Relaxed surfaces of Li3BO (Immm)

Miller indices refer to the conventional cell with roughly a = 3.1 Å, b = 4.2 Å, c = 15.0 Å. A slab's termination, or an adsorbate's site, needn't be the most stable one. Unless it was free, the lattice is the bulk crystal's, which may come from another functional.

A (013) slab (8 B, 24 Li and 8 O atoms), relaxed in r2SCAN with the first 18 atoms held:
40
Lattice="3.1338 0 0 1.5669 9.8926 0 0 0 26.0567" pbc="T T F"
Li 3.134 3.862 10.502
Li 1.567 1.901 10.82
O 1.567 0.01 11.026
B 2.343 6.229 11.382
B 3.925 6.229 11.382
O 3.134 2.554 11.738
Li 3.134 0.664 11.944
Li 3.134 8.596 12.263
Li 1.567 3.435 12.442
Li 3.134 2.244 13.615
Li 3.134 6.976 13.794
Li 1.567 5.016 14.113
O 1.567 3.125 14.318
B 2.343 9.343 14.675
B 3.925 9.343 14.675
O 3.134 5.669 15.031
Li 3.134 3.778 15.237
Li 1.567 1.817 15.555
Li 1.567 5.605 7.111
Li 3.134 8.625 7.331
Li 3.134 1.357 7.608
O 3.134 6.742 7.642
O 1.567 9.434 8.215
B 0.796 3.361 8.333
B 2.337 3.361 8.333
Li 1.567 7.474 8.372
Li 1.567 0.192 9.126
Li 3.134 5.659 9.121
Li 1.567 8.914 10.348
Li 1.567 6.658 15.709
Li 1.567 0.021 16.936
Li 3.134 5.487 16.93
B 0.77 2.318 17.723
B 2.363 2.318 17.723
Li 1.567 8.098 17.684
O 1.567 6.138 17.842
Li 1.567 4.322 18.449
O 3.134 8.83 18.415
Li 3.134 6.947 18.725
Li 3.134 0.074 18.945
